Relaxed structures: C2/m Ni3Sn4(100) on Fm-3m HfN(100)

4 cells of Ni3Sn4(100) on 8 of HfN(100), with [01-1] along [011]; the film is strained by +0.1% and −3.1% in the plane and +1.5% along its normal. The learned potential PET-MAD placed the film on the substrate, for up to three pairs of terminations. DFT then relaxed up to 6 Å on each side of the interface, with the rest of the substrate held and the rest of the film rigid, and the same atoms of each slab alone.

The strained slab of C2/m Ni3Sn4(100) alone (24 Ni and 32 Sn atoms), relaxed in r2SCAN+rVV10:
56
Lattice="-6.3839 0 0 -3.192 -12.7679 0 0 0 24" pbc="T T F"
Ni -2.502 -7.918 6.687
Ni -4.967 -4.544 6.651
Ni -1.045 -1.299 6.652
Sn -3.397 -0.592 6.942
Sn -4.712 -6.919 7.203
Sn -2.579 -10.312 7.256
Sn -7.175 -3.676 7.272
Ni -4.753 -11.927 7.887
Sn -5.461 -9.62 8.173
Sn -7.667 -6.6 8.334
Sn -3.655 -3.399 8.357
Sn -5.9 -0.417 8.383
Ni -7.185 -11.456 8.921
Ni -5.63 -5.06 9.046
Ni -3.264 -8.242 9.082
Ni -1.643 -1.799 9.063
Ni -5.628 -7.533 9.742
Ni -1.617 -4.339 9.717
Ni -3.18 -10.766 9.76
Ni -3.971 -1.187 9.805
Sn -5.195 -12.324 10.34
Sn -7.578 -9.168 10.287
Sn -3.563 -5.951 10.289
Sn -5.963 -2.808 10.326
Sn -4.154 -8.975 11.429
Sn -8.136 -12.156 11.457
Sn -6.542 -5.775 11.459
Sn -2.529 -2.588 11.473
Ni -4.046 -11.406 12.328
Ni -6.44 -8.214 12.328
Ni -2.45 -5.022 12.328
Ni -4.844 -1.83 12.328
Sn -6.314 -10.633 13.222
Sn -2.324 -7.441 13.222
Sn -4.718 -4.249 13.222
Sn -0.728 -1.057 13.222
Sn -2.935 -10.475 14.384
Sn -5.329 -7.283 14.384
Sn -1.339 -4.091 14.384
Sn -3.733 -0.899 14.384
Ni -4.887 -12.07 14.855
Ni -7.281 -8.878 14.855
Ni -3.291 -5.686 14.855
Ni -5.685 -2.494 14.855
Ni -7.256 -11.392 15.604
Ni -3.266 -8.2 15.604
Ni -5.66 -5.008 15.604
Ni -1.67 -1.815 15.604
Sn -5.211 -9.774 16.395
Sn -7.605 -6.582 16.395
Sn -3.615 -3.39 16.395
Sn -6.009 -0.199 16.395
Sn -5.744 -12.73 17.344
Sn -8.138 -9.538 17.344
Sn -4.148 -6.346 17.344
Sn -6.542 -3.154 17.344

The interface (48 Hf, 48 N, 24 Ni and 32 Sn atoms), relaxed in r2SCAN+rVV10:
152
Lattice="-6.3839 0 0 -3.192 -12.7679 0 0 0 38.4" pbc="T T F"
N -6.377 -9.576 6.955
N -3.185 -9.576 6.955
N -6.377 -6.384 6.955
N -3.185 -6.384 6.955
N -6.377 -3.192 6.955
N -3.185 -3.192 6.955
N -6.377 0 6.955
N -3.185 0 6.955
Hf -7.975 -11.172 7.156
Hf -4.783 -11.172 7.156
Hf -7.975 -7.98 7.156
Hf -4.783 -7.98 7.156
Hf -4.783 -4.788 7.156
Hf -1.591 -4.788 7.156
Hf -4.783 -1.596 7.156
Hf -1.591 -1.596 7.156
N -7.976 -11.172 9.294
N -4.784 -11.172 9.294
Hf -6.382 -9.577 9.316
Hf -3.19 -9.577 9.316
N -7.976 -7.98 9.294
N -4.784 -7.98 9.294
Hf -6.382 -6.385 9.316
Hf -3.19 -6.385 9.316
N -4.784 -4.788 9.294
N -1.592 -4.788 9.294
Hf -6.382 -3.193 9.316
Hf -3.19 -3.193 9.316
N -4.784 -1.597 9.294
N -1.592 -1.597 9.294
Hf -6.382 -0.001 9.316
Hf -3.19 -0.001 9.316
Hf -7.98 -11.172 11.567
Hf -4.788 -11.172 11.567
N -6.384 -9.576 11.567
N -3.192 -9.576 11.567
Hf -7.98 -7.98 11.567
Hf -4.788 -7.98 11.567
N -6.384 -6.384 11.567
N -3.192 -6.384 11.567
Hf -4.788 -4.788 11.567
Hf -1.596 -4.788 11.567
N -6.384 -3.192 11.567
N -3.192 -3.192 11.567
Hf -4.788 -1.596 11.567
Hf -1.596 -1.596 11.567
N -3.192 0 11.567
N 0 0 11.567
N -7.981 -11.173 13.79
N -4.789 -11.175 13.785
Hf -3.189 -9.575 13.85
N -7.98 -7.981 13.793
N -4.789 -7.98 13.791
Hf -6.382 -6.391 13.839
N -4.79 -4.793 13.786
N -1.596 -4.793 13.783
Hf -3.193 -3.194 13.85
N -4.793 -1.598 13.784
N -1.594 -1.596 13.783
Hf -0.001 -0.003 13.842
Hf -6.386 -12.766 13.85
Hf -6.385 -9.577 13.857
Hf -3.194 -6.387 13.865
Hf -6.389 -3.192 13.856
N -6.394 -12.764 16.146
Hf -7.996 -11.173 16.073
Hf -4.775 -11.174 16.07
Hf -7.962 -7.99 16.074
Hf -4.796 -7.991 16.075
Hf -4.797 -4.797 16.069
Hf -1.59 -4.802 16.06
N -6.394 -3.19 16.135
Hf -4.788 -1.597 16.062
Hf -1.616 -1.596 16.064
N -6.383 -9.587 16.214
N -3.189 -9.576 16.183
N -6.38 -6.392 16.184
N -3.195 -6.392 16.168
N -3.195 -3.203 16.211
N -6.385 -0.01 16.205
N -4.73 -11.178 18.204
N -4.847 -4.756 18.245
N -4.759 -1.613 18.248
N -1.664 -1.586 18.248
N -8.011 -11.191 18.278
N -7.969 -7.953 18.261
N -4.779 -7.995 18.291
Hf -3.161 -6.393 18.343
N -1.574 -4.816 18.278
Hf -6.423 -3.211 18.317
Hf -3.235 -0.02 18.359
Hf -6.351 -9.595 18.471
Hf -3.199 -9.622 18.474
Hf -3.193 -3.189 18.498
Hf -0.006 -0.021 18.541
Hf -6.348 -6.401 18.616
Sn -8.017 -8.367 20.84
Sn -5.607 -11.553 20.853
Sn -4.083 -5.218 20.9
Sn -6.432 -2.019 20.931
Ni -3.606 -9.96 21.281
Ni -6.116 -6.754 21.285
Ni -2.13 -3.594 21.348
Ni -4.426 -0.428 21.405
Ni -3.585 -12.502 22.08
Ni -5.996 -9.333 22.14
Ni -2.043 -6.17 22.212
Ni -4.417 -2.976 22.194
Sn -7.989 -10.947 22.596
Sn -4.046 -7.756 22.599
Sn -6.456 -4.55 22.599
Sn -2.41 -1.354 22.592
Sn -4.546 -10.762 23.8
Sn -6.955 -7.571 23.839
Sn -5.373 -1.181 23.825
Sn -2.99 -4.386 23.854
Ni -6.852 -10.004 24.664
Ni -2.882 -6.828 24.68
Ni -5.29 -3.622 24.681
Ni -1.28 -0.421 24.666
Sn -6.76 -12.428 25.54
Sn -2.769 -9.248 25.541
Sn -5.169 -6.05 25.549
Sn -1.185 -2.853 25.543
Sn -3.331 -12.242 26.708
Sn -5.725 -9.05 26.708
Sn -1.735 -5.858 26.708
Sn -4.13 -2.666 26.708
Ni -7.713 -10.66 27.234
Ni -3.723 -7.468 27.234
Ni -6.117 -4.276 27.234
Ni -2.127 -1.084 27.234
Ni -3.667 -9.959 28.031
Ni -6.061 -6.767 28.031
Ni -2.071 -3.575 28.031
Ni -4.465 -0.383 28.031
Sn -5.654 -11.574 28.588
Sn -8.048 -8.382 28.588
Sn -4.058 -5.19 28.588
Sn -6.452 -1.998 28.588
Sn -8.541 -11.319 29.799
Sn -4.551 -8.127 29.799
Sn -6.945 -4.935 29.799
Sn -2.955 -1.743 29.799
Ni -4.511 -10.595 30.495
Ni -6.905 -7.403 30.495
Ni -2.916 -4.211 30.495
Ni -5.309 -1.019 30.495
Sn -6.669 -9.716 31.458
Sn -2.679 -6.524 31.458
Sn -5.073 -3.332 31.458
Sn -1.083 -0.14 31.458

The strained slab of C2/m Ni3Sn4(100) alone (24 Ni and 32 Sn atoms), relaxed in r2SCAN+rVV10:
56
Lattice="-6.3839 0 0 -3.192 -12.7679 0 0 0 24" pbc="T T F"
Sn -5.595 -11.6 6.653
Sn -7.989 -8.408 6.653
Sn -3.999 -5.216 6.653
Sn -6.393 -2.024 6.654
Ni -3.657 -10.036 7.386
Ni -6.051 -6.844 7.385
Ni -2.062 -3.652 7.386
Ni -4.456 -0.46 7.386
Ni -3.602 -12.541 8.111
Ni -5.995 -9.349 8.11
Ni -2.005 -6.157 8.111
Ni -4.4 -2.965 8.111
Sn -7.962 -10.949 8.444
Sn -3.972 -7.757 8.444
Sn -6.366 -4.566 8.444
Sn -2.376 -1.373 8.444
Sn -4.594 -10.804 9.743
Sn -6.988 -7.612 9.743
Sn -2.998 -4.42 9.743
Sn -5.391 -1.228 9.743
Ni -6.886 -10.046 10.597
Ni -2.896 -6.854 10.597
Ni -5.29 -3.662 10.597
Ni -1.3 -0.47 10.597
Sn -6.782 -12.477 11.451
Sn -2.793 -9.285 11.451
Sn -5.187 -6.093 11.451
Sn -1.197 -2.901 11.451
Sn -3.35 -12.285 12.626
Sn -5.744 -9.093 12.626
Sn -1.754 -5.901 12.626
Sn -4.148 -2.709 12.626
Ni -7.732 -10.703 13.151
Ni -3.742 -7.511 13.151
Ni -6.136 -4.319 13.151
Ni -2.146 -1.127 13.151
Ni -3.685 -10.002 13.949
Ni -6.079 -6.81 13.949
Ni -2.089 -3.618 13.949
Ni -4.483 -0.426 13.949
Sn -5.673 -11.617 14.505
Sn -8.067 -8.425 14.505
Sn -4.077 -5.233 14.505
Sn -6.471 -2.041 14.505
Sn -8.56 -11.361 15.716
Sn -4.57 -8.169 15.716
Sn -6.964 -4.977 15.716
Sn -2.974 -1.785 15.716
Ni -4.53 -10.637 16.412
Ni -6.924 -7.445 16.412
Ni -2.934 -4.253 16.412
Ni -5.328 -1.061 16.412
Sn -6.687 -9.759 17.376
Sn -2.697 -6.567 17.376
Sn -5.091 -3.375 17.376
Sn -1.101 -0.183 17.376

The interface (48 Hf, 48 N, 24 Ni and 32 Sn atoms), relaxed in r2SCAN+rVV10:
152
Lattice="-6.3839 0 0 -3.192 -12.7679 0 0 0 38.4" pbc="T T F"
N -6.377 -9.576 6.954
N -3.185 -9.576 6.954
N -6.377 -6.384 6.954
N -3.185 -6.384 6.954
N -6.377 -3.192 6.954
N -3.185 -3.192 6.954
N -6.377 0 6.954
N -3.185 0 6.954
Hf -7.975 -11.172 7.155
Hf -4.783 -11.172 7.155
Hf -7.975 -7.98 7.155
Hf -4.783 -7.98 7.155
Hf -4.783 -4.788 7.155
Hf -1.591 -4.788 7.155
Hf -4.783 -1.596 7.155
Hf -1.591 -1.596 7.155
N -7.976 -11.172 9.293
N -4.784 -11.172 9.293
Hf -6.382 -9.577 9.315
Hf -3.19 -9.577 9.315
N -7.976 -7.98 9.293
N -4.784 -7.98 9.293
Hf -6.382 -6.385 9.315
Hf -3.19 -6.385 9.315
N -4.784 -4.788 9.293
N -1.592 -4.788 9.293
Hf -6.382 -3.193 9.315
Hf -3.19 -3.193 9.315
N -4.784 -1.597 9.293
N -1.592 -1.597 9.293
Hf -6.382 -0.001 9.315
Hf -3.19 -0.001 9.315
Hf -7.98 -11.172 11.566
Hf -4.788 -11.172 11.566
N -6.384 -9.576 11.566
N -3.192 -9.576 11.566
Hf -7.98 -7.98 11.566
Hf -4.788 -7.98 11.566
N -6.384 -6.384 11.566
N -3.192 -6.384 11.566
Hf -4.788 -4.788 11.566
Hf -1.596 -4.788 11.566
N -6.384 -3.192 11.566
N -3.192 -3.192 11.566
Hf -4.788 -1.596 11.566
Hf -1.596 -1.596 11.566
N -3.192 0 11.566
N 0 0 11.566
N -7.981 -11.177 13.792
N -4.786 -11.174 13.791
Hf -6.379 -9.581 13.821
Hf -3.188 -9.583 13.848
N -7.974 -7.987 13.781
N -4.791 -7.985 13.786
N -4.793 -4.788 13.787
N -1.596 -4.789 13.782
Hf -3.196 -3.195 13.848
N -4.79 -1.597 13.792
N -1.601 -1.599 13.794
Hf -0.003 -0.008 13.832
Hf -6.384 -6.388 13.854
Hf -3.191 -6.38 13.859
Hf -6.392 -3.193 13.856
Hf -3.194 -0.008 13.852
Hf -7.957 -11.173 16.074
Hf -4.785 -11.178 16.07
N -6.376 -9.586 16.142
N -3.18 -9.591 16.119
Hf -7.958 -7.997 16.054
Hf -4.797 -8.004 16.063
N -6.378 -6.389 16.148
Hf -4.789 -4.782 16.075
Hf -1.623 -4.78 16.059
Hf -4.809 -1.59 16.079
Hf -1.587 -1.588 16.084
N -3.192 -12.764 16.18
N -3.198 -6.399 16.205
N -6.399 -3.202 16.196
N -3.205 -3.184 16.198
N -3.194 -0.011 16.154
N -4.821 -11.192 18.241
N -4.737 -8.026 18.239
N -1.616 -4.844 18.203
N -4.872 -1.623 18.211
Hf -6.362 -12.744 18.343
N -7.916 -11.149 18.284
Hf -3.134 -9.568 18.29
N -7.966 -8.024 18.287
Hf -6.409 -6.399 18.344
N -4.804 -4.803 18.322
N -1.586 -1.568 18.313
Hf -3.195 -6.377 18.401
Hf -6.421 -3.187 18.424
Hf -3.244 -3.161 18.521
Hf -9.556 -12.743 18.639
Hf -6.307 -9.566 18.744
Sn -4.301 -1.037 20.828
Sn -3.685 -10.574 20.919
Sn -1.795 -4.261 20.875
Sn -6.033 -7.378 21.029
Ni -4.114 -3.428 21.51
Ni -0.202 -0.226 21.501
Ni -5.974 -9.798 21.562
Ni -1.93 -6.566 21.72
Sn -5.708 -12.21 22.431
Sn -6.414 -2.598 22.429
Sn -8.208 -9.03 22.469
Sn -4.171 -5.819 22.501
Sn -8.668 -12.042 23.591
Sn -4.738 -8.844 23.624
Sn -3.049 -2.478 23.6
Sn -7.108 -5.627 23.686
Ni -6.71 -10.459 24.143
Ni -5.091 -4.035 24.113
Ni -1.085 -0.868 24.099
Ni -2.743 -7.258 24.172
Ni -2.643 -9.754 25.044
Ni -3.406 -0.179 25.039
Ni -5.043 -6.539 25.06
Ni -1.015 -3.345 25.063
Sn -4.623 -11.361 25.491
Sn -7.034 -8.169 25.506
Sn -3.043 -4.953 25.518
Sn -5.403 -1.768 25.489
Sn -7.578 -11.164 26.711
Sn -3.588 -7.972 26.711
Sn -5.982 -4.78 26.711
Sn -1.992 -1.588 26.711
Ni -3.482 -10.402 27.546
Ni -5.876 -7.21 27.546
Ni -1.886 -4.018 27.546
Ni -4.28 -0.826 27.546
Sn -5.763 -9.636 28.413
Sn -1.773 -6.444 28.413
Sn -4.167 -3.252 28.413
Sn -0.177 -0.06 28.413
Sn -6.42 -12.716 29.711
Sn -2.43 -9.524 29.711
Sn -4.824 -6.332 29.711
Sn -0.834 -3.14 29.711
Ni -4.393 -11.117 30.032
Ni -6.787 -7.925 30.032
Ni -2.797 -4.733 30.032
Ni -5.191 -1.541 30.032
Ni -6.725 -10.431 30.749
Ni -2.735 -7.239 30.749
Ni -5.129 -4.047 30.749
Ni -1.139 -0.855 30.749
Sn -8.783 -12.049 31.535
Sn -4.793 -8.857 31.535
Sn -7.187 -5.665 31.535
Sn -3.197 -2.473 31.535

The strained slab of C2/m Ni3Sn4(100) alone (24 Ni and 32 Sn atoms), relaxed in r2SCAN+rVV10:
56
Lattice="-6.3839 0 0 -3.192 -12.7679 0 0 0 24" pbc="T T F"
Sn -3.686 -10.718 6.58
Sn -6.08 -7.526 6.58
Sn -2.09 -4.334 6.58
Sn -4.484 -1.142 6.58
Ni -5.843 -9.844 7.562
Ni -1.853 -6.652 7.562
Ni -4.247 -3.46 7.562
Ni -0.257 -0.268 7.562
Sn -5.837 -12.342 8.287
Sn -8.231 -9.15 8.287
Sn -4.241 -5.958 8.287
Sn -6.635 -2.766 8.287
Sn -8.705 -12.071 9.505
Sn -4.715 -8.879 9.505
Sn -7.109 -5.687 9.505
Sn -3.119 -2.495 9.505
Ni -6.713 -10.499 10.005
Ni -2.723 -7.307 10.005
Ni -5.117 -4.115 10.005
Ni -1.127 -0.923 10.005
Ni -2.651 -9.787 10.881
Ni -5.045 -6.595 10.881
Ni -1.055 -3.403 10.881
Ni -3.449 -0.211 10.881
Sn -4.649 -11.402 11.349
Sn -7.043 -8.21 11.349
Sn -3.053 -5.019 11.349
Sn -5.447 -1.827 11.349
Sn -7.595 -11.206 12.555
Sn -3.605 -8.014 12.555
Sn -5.999 -4.822 12.555
Sn -2.009 -1.63 12.555
Ni -3.499 -10.444 13.39
Ni -5.893 -7.252 13.39
Ni -1.903 -4.06 13.39
Ni -4.297 -0.868 13.39
Sn -5.78 -9.677 14.257
Sn -1.79 -6.485 14.257
Sn -4.184 -3.293 14.257
Sn -0.194 -0.102 14.257
Sn -6.436 -12.758 15.555
Sn -2.446 -9.566 15.555
Sn -4.84 -6.374 15.555
Sn -0.85 -3.182 15.555
Ni -4.409 -11.158 15.877
Ni -6.803 -7.966 15.877
Ni -2.813 -4.774 15.877
Ni -5.207 -1.583 15.877
Ni -6.742 -10.473 16.594
Ni -2.752 -7.281 16.594
Ni -5.146 -4.089 16.594
Ni -1.156 -0.897 16.594
Sn -8.799 -12.091 17.379
Sn -4.809 -8.899 17.379
Sn -7.203 -5.707 17.379
Sn -3.213 -2.515 17.379
